Relaxed structures from a DFT study of interstitial Zn at the As core of the 30° Shockley partial in GaAs (F-43m)

They can include metastable forms and reference structures, such as a clean host or a free molecule. Learned potentials proposed many of the starting structures, and made any amorphous part.

The defect in the dipole's cell (As288Ga288Zn, charge +2), relaxed in r2SCAN:
577
Lattice="21.4436 -19.6645 0.9696 20.3312 19.6645 -0.8532 0 0 16.0337" pbc="T T T"
As 12.492 9.406 -0.362
Ga 28.724 10.226 -0.286
As 17.194 6.134 -0.187
As 24.151 6.124 -0.154
Ga 19.514 6.942 -0.155
Ga 26.458 6.938 -0.205
As 19.486 9.397 -0.169
As 26.426 9.39 -0.211
Ga 14.825 10.212 -0.237
Ga 21.802 10.208 -0.163
As 14.852 12.675 -0.208
Ga 24.115 13.48 -0.154
As 21.915 2.853 -0.072
Ga 17.261 3.681 -0.12
Ga 24.221 3.671 -0.097
As 21.804 12.665 -0.128
Ga 17.181 13.485 -0.138
As 24.14 15.936 -0.078
Ga 22.034 0.4 0.047
As 17.247 15.943 -0.048
Ga 19.575 16.777 -0.024
As 12.953 -0.453 0.134
Ga 15.206 0.412 0.051
Ga 26.864 -2.86 0.239
Ga 12.983 -2.914 0.281
As 29.295 -6.937 0.402
As 31.641 -3.589 0.396
Ga 10.729 -6.295 0.473
Ga 31.622 -6.072 0.495
As 10.749 -3.882 0.486
As 8.392 -7.004 0.596
Ga 6.105 -2.893 0.725
Ga 33.994 -2.814 0.86
As 6.161 -0.422 0.878
Ga 3.915 0.443 0.97
As 41.208 -0.423 1.107
Ga 38.922 0.413 1.17
As 4.219 2.887 1.204
As 34.161 -0.371 1.29
Ga 6.582 3.687 1.271
As 6.637 6.145 1.37
Ga 34.489 3.745 1.51
As 34.529 6.186 1.545
Ga 8.982 6.93 1.555
Ga 11.327 10.252 1.616
As 11.422 2.805 1.68
As 32.191 2.99 1.681
As 13.686 6.128 1.719
Ga 29.909 6.996 1.675
As 29.892 9.435 1.695
As 9.551 -0.625 1.836
Ga 13.739 3.671 1.795
As 27.622 6.134 1.791
Ga 16.013 6.943 1.802
As 15.998 9.401 1.781
As 22.959 9.391 1.838
Ga 18.322 10.212 1.832
Ga 25.269 10.202 1.801
As 25.261 12.654 1.832
As 18.434 2.858 1.908
As 25.384 2.856 1.912
Ga 20.746 3.672 1.919
Ga 27.682 3.678 1.853
As 20.678 6.125 1.858
Ga 22.991 6.937 1.85
As 18.337 12.671 1.869
Ga 20.656 13.487 1.886
As 30.044 -0.413 1.956
Ga 25.524 0.402 2.012
As 20.707 15.945 1.973
Ga 23.023 16.777 1.953
As 16.283 -0.416 2.106
As 23.223 -0.419 2.05
Ga 11.734 0.386 2.073
Ga 18.58 0.408 2.065
As 18.725 -16.788 2.214
Ga 21.036 -15.954 2.177
As 21.047 -3.684 2.192
Ga 16.411 -2.869 2.214
Ga 23.36 -2.871 2.194
As 21.107 -13.5 2.257
Ga 16.5 -12.669 2.317
Ga 23.427 -12.68 2.265
As 16.506 -10.219 2.341
As 23.452 -10.224 2.293
Ga 18.815 -9.405 2.295
Ga 25.777 -9.413 2.335
As 18.794 -6.952 2.277
As 25.77 -6.956 2.308
Ga 21.106 -6.138 2.26
As 14.117 -3.704 2.3
As 28.053 -3.681 2.286
Ga 30.373 -2.825 2.323
Ga 14.159 -6.159 2.351
Ga 28.096 -6.137 2.38
Ga 9.549 -2.995 2.431
Ga 32.167 0.65 2.387
As 30.449 -10.258 2.483
Ga 11.878 -9.445 2.467
As 11.865 -7.003 2.492
As 32.791 -6.936 2.535
Ga 7.233 -6.201 2.617
As 7.247 -3.758 2.675
Ga 35.131 -6.154 2.754
As 35.187 -3.694 2.844
Ga 7.508 0.41 2.8
Ga 37.539 -2.893 2.933
As 2.827 -0.421 2.973
Ga 0.544 0.424 3.036
As 37.783 -0.439 3.154
Ga 35.499 0.363 3.259
As 7.791 2.833 3.267
As 35.615 2.852 3.468
Ga 10.166 3.592 3.605
As 10.162 6.075 3.591
Ga 33.38 6.989 3.566
As 12.492 9.406 3.647
Ga 31.086 3.846 3.694
As 31.052 6.261 3.684
Ga 12.49 6.931 3.697
Ga 28.736 10.223 3.72
As 14.928 2.854 3.841
As 28.843 2.859 3.846
As 17.188 6.127 3.822
Ga 26.464 6.948 3.801
As 19.487 9.396 3.839
As 26.431 9.399 3.796
Ga 14.823 10.218 3.773
Ga 21.804 10.21 3.845
As 14.844 12.683 3.803
As 21.918 2.855 3.934
Ga 17.252 3.672 3.892
Ga 24.221 3.671 3.91
As 24.158 6.126 3.853
Ga 19.509 6.939 3.855
As 21.814 12.669 3.879
Ga 17.174 13.486 3.875
Ga 24.127 13.487 3.853
As 24.175 15.947 3.928
Ga 22.062 0.402 4.043
Ga 28.917 0.377 3.982
As 17.232 15.945 3.972
Ga 19.558 16.775 3.989
As 19.767 -0.416 4.063
As 26.631 -0.423 4.059
Ga 15.069 0.408 4.08
As 22.181 -16.78 4.175
Ga 17.574 -15.963 4.232
Ga 24.511 -15.949 4.184
As 17.578 -3.689 4.217
As 24.535 -3.691 4.221
Ga 19.881 -2.869 4.185
As 12.757 -0.438 4.174
As 17.642 -13.505 4.306
As 24.585 -13.494 4.271
Ga 19.951 -12.681 4.268
Ga 26.918 -12.683 4.334
As 19.969 -10.225 4.296
Ga 22.286 -9.409 4.293
As 15.33 -6.962 4.342
As 22.27 -6.954 4.273
Ga 17.634 -6.142 4.281
Ga 24.591 -6.145 4.298
Ga 12.942 -2.887 4.294
Ga 26.853 -2.868 4.256
As 13.051 -10.239 4.443
As 26.952 -10.222 4.353
Ga 15.351 -9.412 4.355
As 29.299 -6.934 4.409
As 31.658 -3.587 4.401
Ga 29.286 -9.408 4.46
Ga 10.678 -6.157 4.487
Ga 31.628 -6.071 4.501
As 10.647 -3.689 4.496
As 8.385 -6.994 4.604
Ga 6.162 -2.899 4.724
As 6.38 -0.435 4.835
Ga 34.035 -2.851 4.854
Ga 4.07 0.422 4.943
Ga 32.251 0.646 4.871
As 41.15 -0.423 5.13
Ga 38.861 0.415 5.209
As 4.243 2.878 5.204
As 34.374 -0.438 5.286
Ga 6.594 3.682 5.263
As 6.645 6.142 5.368
Ga 34.509 3.75 5.486
As 32.227 2.971 5.645
As 34.537 6.189 5.55
Ga 8.986 6.931 5.556
Ga 11.327 10.254 5.624
As 11.387 2.79 5.701
As 13.676 6.115 5.73
Ga 29.904 7.005 5.714
As 29.89 9.442 5.717
Ga 13.722 3.652 5.81
Ga 27.674 3.683 5.832
As 27.618 6.139 5.8
Ga 16.006 6.936 5.81
As 15.995 9.396 5.786
As 22.959 9.39 5.846
Ga 18.32 10.207 5.839
Ga 25.269 10.199 5.811
As 25.257 12.65 5.846
As 18.438 2.858 5.914
As 25.377 2.855 5.921
Ga 20.749 3.671 5.926
As 20.68 6.125 5.865
Ga 22.992 6.936 5.856
As 18.34 12.666 5.874
Ga 20.659 13.486 5.89
Ga 23.029 16.782 5.947
As 30.242 -0.356 5.952
Ga 18.595 0.408 6.042
Ga 25.487 0.401 6.049
As 20.714 15.945 5.972
As 16.304 -0.42 6.06
As 23.197 -0.422 6.074
As 18.713 -16.787 6.226
Ga 21.029 -15.952 6.187
As 21.043 -3.686 6.204
Ga 16.412 -2.873 6.209
Ga 23.356 -2.873 6.205
Ga 11.61 0.379 6.214
As 21.103 -13.498 6.266
Ga 16.506 -12.666 6.322
Ga 23.424 -12.674 6.273
As 23.453 -10.218 6.301
Ga 18.816 -9.404 6.305
Ga 25.78 -9.406 6.345
As 18.792 -6.951 6.289
As 25.778 -6.947 6.316
Ga 14.163 -6.161 6.348
Ga 21.104 -6.139 6.271
As 14.119 -3.708 6.284
As 28.077 -3.661 6.291
Ga 30.402 -2.79 6.322
As 16.508 -10.217 6.351
Ga 11.878 -9.445 6.448
As 11.867 -7.004 6.444
Ga 28.107 -6.123 6.386
As 30.45 -10.258 6.489
As 32.788 -6.935 6.546
Ga 7.229 -6.209 6.633
Ga 9.525 -2.992 6.596
As 7.228 -3.769 6.713
Ga 35.126 -6.152 6.774
As 35.172 -3.691 6.88
As 2.86 -0.415 6.92
Ga 7.374 0.431 6.941
Ga 37.519 -2.881 6.953
Ga 0.573 0.424 6.998
As 9.541 -0.613 7.169
As 37.7 -0.42 7.206
Ga 35.403 0.44 7.345
As 7.757 2.854 7.288
As 35.597 2.898 7.487
Ga 10.147 3.604 7.619
As 10.154 6.083 7.602
Ga 33.374 6.988 7.571
Ga 31.087 3.726 7.681
As 31.071 6.178 7.682
Ga 12.487 6.933 7.705
As 12.492 9.407 7.654
Ga 28.724 10.226 7.732
As 14.946 2.852 7.847
As 28.815 2.882 7.844
As 17.193 6.133 7.83
Ga 26.458 6.938 7.812
As 19.486 9.397 7.848
As 26.427 9.39 7.806
Ga 14.826 10.213 7.78
As 14.852 12.675 7.808
Ga 29.001 0.437 7.917
As 21.915 2.853 7.944
Ga 17.259 3.68 7.897
Ga 24.221 3.671 7.92
As 24.151 6.124 7.863
Ga 19.513 6.941 7.862
Ga 21.802 10.208 7.854
As 21.804 12.665 7.889
Ga 17.181 13.485 7.878
Ga 24.114 13.48 7.862
As 24.138 15.937 7.939
As 26.701 -0.411 8.035
As 17.247 15.944 7.968
Ga 19.574 16.777 7.991
As 12.947 -0.45 8.134
As 19.734 -0.415 8.076
Ga 15.2 0.411 8.065
Ga 22.034 0.4 8.061
As 22.187 -16.781 8.175
Ga 17.574 -15.957 8.247
Ga 24.517 -15.951 8.181
As 17.566 -3.686 8.225
As 24.544 -3.683 8.227
Ga 19.872 -2.868 8.194
As 17.64 -13.5 8.316
As 24.587 -13.496 8.272
Ga 19.951 -12.68 8.278
Ga 26.922 -12.69 8.335
As 19.972 -10.224 8.305
Ga 22.289 -9.407 8.302
As 22.276 -6.951 8.281
Ga 17.625 -6.141 8.29
Ga 24.597 -6.139 8.304
Ga 12.983 -2.908 8.3
Ga 26.864 -2.86 8.256
As 13.034 -10.228 8.448
As 26.952 -10.227 8.36
Ga 15.342 -9.414 8.363
As 15.318 -6.961 8.351
As 29.295 -6.937 8.419
As 31.641 -3.589 8.413
Ga 29.285 -9.411 8.467
Ga 10.729 -6.292 8.49
Ga 31.623 -6.072 8.512
As 10.748 -3.878 8.485
As 8.392 -7.003 8.614
Ga 6.104 -2.897 8.735
Ga 33.995 -2.814 8.876
As 6.151 -0.423 8.876
Ga 3.907 0.445 8.982
As 41.21 -0.423 9.115
Ga 38.923 0.413 9.182
As 4.215 2.887 9.221
As 34.161 -0.372 9.306
Ga 6.576 3.692 9.278
As 6.635 6.148 9.386
Ga 34.488 3.745 9.526
As 34.529 6.186 9.56
Ga 8.982 6.931 9.57
Ga 11.327 10.252 9.633
As 11.425 2.816 9.694
As 32.191 2.989 9.698
As 13.688 6.131 9.735
Ga 29.91 6.995 9.692
As 29.893 9.434 9.712
Ga 13.746 3.675 9.811
As 27.622 6.134 9.808
Ga 16.015 6.945 9.819
As 15.998 9.403 9.797
Ga 18.322 10.212 9.849
Ga 25.27 10.203 9.818
As 25.262 12.656 9.849
As 9.56 -0.606 9.859
As 18.436 2.859 9.924
As 25.384 2.855 9.929
Ga 20.748 3.672 9.935
Ga 27.682 3.678 9.87
As 20.679 6.126 9.875
Ga 22.992 6.937 9.867
As 22.96 9.392 9.855
As 18.336 12.671 9.886
Ga 20.655 13.487 9.903
As 30.044 -0.413 9.973
Ga 25.524 0.402 10.028
As 20.704 15.945 9.989
Ga 23.018 16.779 9.968
As 16.295 -0.417 10.112
As 23.222 -0.419 10.066
Ga 11.773 0.408 10.085
Ga 18.589 0.409 10.078
As 18.725 -16.788 10.229
Ga 21.036 -15.953 10.191
As 21.047 -3.684 10.207
Ga 16.416 -2.871 10.23
Ga 23.36 -2.871 10.21
As 21.107 -13.499 10.273
Ga 16.5 -12.67 10.333
Ga 23.427 -12.68 10.28
As 23.452 -10.224 10.309
Ga 18.815 -9.405 10.311
As 18.794 -6.952 10.293
As 25.77 -6.956 10.325
Ga 21.106 -6.138 10.276
As 14.121 -3.706 10.313
As 28.053 -3.681 10.303
Ga 30.373 -2.826 10.34
As 16.506 -10.22 10.356
Ga 25.777 -9.412 10.352
Ga 14.163 -6.161 10.367
Ga 28.095 -6.137 10.397
Ga 9.55 -3.023 10.435
Ga 32.168 0.65 10.404
As 30.448 -10.258 10.5
Ga 11.881 -9.45 10.481
As 11.87 -7.009 10.503
As 32.791 -6.936 10.552
Ga 7.234 -6.201 10.635
As 7.241 -3.753 10.695
Ga 35.131 -6.154 10.771
Ga 7.447 0.44 10.802
As 35.187 -3.694 10.861
Ga 37.539 -2.893 10.949
As 2.813 -0.419 10.983
Ga 0.533 0.425 11.048
As 37.785 -0.438 11.169
Ga 35.5 0.364 11.275
As 7.785 2.846 11.282
As 35.615 2.852 11.484
Ga 10.169 3.593 11.62
As 10.161 6.076 11.608
Ga 33.381 6.987 11.583
Ga 31.086 3.845 11.711
As 31.052 6.259 11.701
Ga 12.492 6.931 11.714
As 12.492 9.406 11.664
Ga 28.736 10.22 11.737
As 17.191 6.13 11.839
Ga 26.465 6.947 11.817
As 26.431 9.399 11.812
Ga 14.823 10.218 11.789
As 14.843 12.683 11.82
As 14.937 2.856 11.857
As 28.843 2.858 11.862
Ga 17.259 3.676 11.908
Ga 24.222 3.671 11.927
As 24.158 6.126 11.869
Ga 19.512 6.941 11.871
As 19.488 9.397 11.856
Ga 21.805 10.211 11.862
As 21.813 12.67 11.896
Ga 17.174 13.487 11.892
Ga 24.127 13.487 11.87
As 24.168 15.949 11.944
Ga 28.916 0.377 11.998
As 21.918 2.855 11.95
As 17.23 15.945 11.989
Ga 19.556 16.776 12.006
As 19.769 -0.415 12.079
As 26.63 -0.423 12.076
Ga 15.113 0.412 12.094
Ga 22.064 0.403 12.06
As 22.177 -16.779 12.191
Ga 17.574 -15.963 12.249
Ga 24.507 -15.946 12.199
As 17.581 -3.69 12.233
As 24.534 -3.69 12.238
Ga 19.883 -2.868 12.202
As 12.802 -0.431 12.187
As 17.641 -13.505 12.322
As 24.583 -13.493 12.287
Ga 19.951 -12.681 12.284
Ga 26.916 -12.682 12.35
As 19.969 -10.225 12.313
Ga 22.286 -9.409 12.31
As 22.27 -6.954 12.29
Ga 17.636 -6.143 12.298
Ga 24.591 -6.145 12.314
Ga 12.956 -2.89 12.311
Ga 26.853 -2.868 12.273
As 26.951 -10.222 12.37
Ga 15.352 -9.414 12.371
As 15.332 -6.964 12.358
As 29.299 -6.935 12.427
As 31.658 -3.587 12.418
As 13.052 -10.242 12.459
Ga 29.286 -9.408 12.478
Ga 10.689 -6.184 12.504
Ga 31.628 -6.071 12.518
As 10.658 -3.71 12.512
Zn 9.544 -0.621 12.52
As 8.387 -6.997 12.621
Ga 6.151 -2.895 12.741
Ga 34.036 -2.851 12.871
As 6.33 -0.421 12.854
Ga 32.251 0.646 12.887
Ga 4.021 0.427 12.968
As 41.148 -0.422 13.148
Ga 38.859 0.415 13.226
As 4.233 2.88 13.223
As 34.376 -0.437 13.303
Ga 6.586 3.684 13.283
As 6.642 6.143 13.386
Ga 34.509 3.75 13.504
As 34.537 6.189 13.568
Ga 8.985 6.929 13.575
Ga 11.326 10.253 13.641
As 11.395 2.803 13.719
As 32.227 2.971 13.662
As 13.679 6.118 13.748
Ga 29.904 7.003 13.731
As 29.891 9.44 13.733
Ga 13.735 3.657 13.828
Ga 27.673 3.682 13.849
As 27.618 6.138 13.817
Ga 16.009 6.938 13.827
As 15.996 9.397 13.803
Ga 25.269 10.199 13.828
As 18.441 2.859 13.932
As 25.377 2.855 13.938
Ga 20.752 3.673 13.944
As 20.681 6.126 13.882
Ga 22.993 6.936 13.873
As 22.959 9.39 13.863
Ga 18.321 10.208 13.856
As 18.339 12.666 13.89
As 25.257 12.65 13.862
Ga 20.658 13.486 13.907
As 30.242 -0.356 13.969
As 20.711 15.944 13.989
Ga 23.025 16.781 13.968
As 16.317 -0.42 14.085
As 23.196 -0.422 14.092
Ga 18.605 0.409 14.063
Ga 25.487 0.401 14.066
As 18.712 -16.786 14.243
Ga 21.027 -15.952 14.205
As 21.043 -3.685 14.222
Ga 16.418 -2.874 14.227
Ga 23.356 -2.873 14.223
Ga 11.668 0.406 14.239
As 21.102 -13.497 14.283
Ga 16.505 -12.667 14.339
Ga 23.423 -12.674 14.291
As 23.453 -10.218 14.318
Ga 18.816 -9.404 14.323
As 18.792 -6.951 14.307
As 25.778 -6.947 14.333
Ga 21.104 -6.139 14.289
As 14.124 -3.711 14.302
As 28.077 -3.661 14.308
Ga 30.402 -2.79 14.339
As 16.508 -10.217 14.369
Ga 25.78 -9.406 14.363
Ga 14.167 -6.165 14.365
Ga 28.107 -6.123 14.403
As 30.449 -10.26 14.507
Ga 11.881 -9.453 14.467
As 11.873 -7.013 14.466
As 32.788 -6.935 14.563
Ga 7.229 -6.211 14.649
Ga 9.526 -3.029 14.626
As 7.22 -3.768 14.729
Ga 35.126 -6.153 14.791
As 35.172 -3.692 14.897
Ga 37.519 -2.881 14.97
As 2.845 -0.416 14.951
Ga 0.562 0.425 15.022
Ga 7.339 0.445 14.964
As 9.534 -0.605 15.176
As 37.701 -0.42 15.225
As 7.759 2.859 15.304
Ga 35.404 0.439 15.362
As 35.597 2.898 15.504
Ga 10.154 3.601 15.647
As 10.154 6.081 15.619
Ga 33.375 6.988 15.59
Ga 31.088 3.726 15.698
As 31.071 6.178 15.7
Ga 12.487 6.932 15.723
Ga 29.001 0.437 15.933
As 14.948 2.852 15.867
As 28.815 2.882 15.861
As 19.734 -0.415 16.1
As 26.701 -0.411 16.052
As 22.185 -16.781 16.193
Ga 24.515 -15.949 16.203
As 17.567 -3.686 16.245
As 24.544 -3.683 16.244
Ga 19.872 -2.868 16.213
Ga 17.574 -15.958 16.265
As 17.64 -13.501 16.334
As 24.586 -13.495 16.29
Ga 19.951 -12.68 16.296
As 19.972 -10.224 16.323
Ga 22.289 -9.407 16.32
As 22.275 -6.951 16.298
Ga 17.625 -6.141 16.309
Ga 24.597 -6.139 16.321
Ga 26.922 -12.691 16.355
As 26.952 -10.228 16.377
Ga 15.342 -9.414 16.381
As 15.318 -6.961 16.371
As 13.034 -10.229 16.47
Ga 29.285 -9.411 16.485
